Relaxed crystal structures

Ca2MgSi2O7 (P21/c), relaxed in r2SCAN:
{"group": "P2_1/c", "cell": {"a": 9.124, "b": 7.71, "c": 9.826, "beta": 121.44}, "sites": [["Ca", "4e", 0.0702, 0.2175, 0.026], ["Ca", "4e", 0.4188, 0.5533, 0.6986], ["Mg", "4e", 0.2155, 0.6053, 0.8882], ["Si", "4e", 0.1607, 0.541, 0.2878], ["Si", "4e", 0.3865, 0.2295, 0.4182], ["O", "4e", 0.0044, 0.062, 0.6405], ["O", "4e", 0.1426, 0.551, 0.4442], ["O", "4e", 0.1789, 0.7286, 0.2243], ["O", "4e", 0.2504, 0.095, 0.2838], ["O", "4e", 0.3403, 0.0705, 0.8409], ["O", "4e", 0.3747, 0.2266, 0.576], ["O", "4e", 0.4319, 0.6857, 0.0671]]}

Ca2SiB2O7 (P-421m), relaxed in r2SCAN:
{"group": "P-42_1m", "cell": {"a": 7.103, "c": 4.806}, "sites": [["Ca", "4e", 0.3396, 0.1604, 0.5105], ["Si", "2a", 0, 0, 0], ["B", "4e", 0.1329, 0.3671, 0.962], ["O", "2c", 0.5, 0, 0.1586], ["O", "4e", 0.1441, 0.3559, 0.2487], ["O", "8f", 0.0788, 0.1764, 0.8132]]}

Ca2SiB2O7 (C2/c), relaxed in r2SCAN:
{"group": "C2/c", "cell": {"a": 7.365, "b": 9.558, "c": 7.398, "beta": 111.59}, "sites": [["Ca", "8f", 0.2227, 0.0419, 0.9778], ["Si", "4e", 0, 0.2578, 0.25], ["B", "8f", 0.1072, 0.2795, 0.6398], ["O", "4e", 0, 0.3452, 0.75], ["O", "8f", 0.3134, 0.343, 0.7275], ["O", "8f", 0.0262, 0.354, 0.4397], ["O", "8f", 0.1066, 0.1335, 0.6311]]}

Ca2SiB2O7 (P21), relaxed in r2SCAN:
{"group": "P2_1", "cell": {"a": 7.016, "b": 7.014, "c": 4.926, "beta": 89.45}, "sites": [["Ca", "2a", 0.1041, 0.161, 0.5112], ["Ca", "2a", 0.4244, 0.8356, 0.514], ["B", "2a", 0.7365, -0.0121, -0.0012], ["Si", "2a", 0.8918, 0.3484, 0.9712], ["B", "2a", 0.6001, 0.6404, 0.9723], ["O", "2a", 0.7413, 0.499, 0.8421], ["O", "2a", 0.8912, 0.3501, 0.2938], ["O", "2a", 0.6039, 0.6377, 0.2553], ["O", "2a", 0.833, 0.1436, 0.8268], ["O", "2a", 0.0982, 0.4123, 0.8291], ["O", "2a", 0.6649, 0.828, 0.8373], ["O", "2a", 0.4139, 0.5804, 0.8392]]}

Ca2SiB2O7 (P21/c), relaxed in r2SCAN:
{"group": "P2_1/c", "cell": {"a": 8.643, "b": 7.178, "c": 9.679, "beta": 125.69}, "sites": [["Ca", "4e", 0.0847, 0.2366, 0.0403], ["Ca", "4e", 0.4589, 0.5125, 0.6921], ["Si", "4e", 0.2301, 0.6289, 0.8717], ["B", "4e", 0.1382, 0.5123, 0.2944], ["B", "4e", 0.3798, 0.2165, 0.4223], ["O", "4e", 0.9478, 0.0588, 0.6248], ["O", "4e", 0.1293, 0.5265, 0.4333], ["O", "4e", 0.167, 0.6992, 0.2381], ["O", "4e", 0.2792, 0.0526, 0.3012], ["O", "4e", 0.2919, 0.1119, 0.8178], ["O", "4e", 0.3899, 0.2115, 0.571], ["O", "4e", 0.4217, 0.6998, 0.0525]]}

Ca2Al2SiO7 (P21), relaxed in r2SCAN:
{"group": "P2_1", "cell": {"a": 7.697, "b": 7.674, "c": 5.045, "beta": 89.25}, "sites": [["Ca", "2a", 0.1025, 0.161, 0.5043], ["Ca", "2a", 0.4281, 0.8412, 0.521], ["Al", "2a", 0.7558, -0.0052, 0.0019], ["Si", "2a", 0.8933, 0.3495, 0.9473], ["Al", "2a", 0.6063, 0.6359, 0.9625], ["O", "2a", 0.7468, 0.478, 0.8204], ["O", "2a", 0.8968, 0.3512, 0.2641], ["O", "2a", 0.612, 0.6363, 0.302], ["O", "2a", 0.8557, 0.1601, 0.8108], ["O", "2a", 0.0751, 0.4116, 0.7998], ["O", "2a", 0.6782, 0.8272, 0.8022], ["O", "2a", 0.41, 0.5865, 0.8072]]}
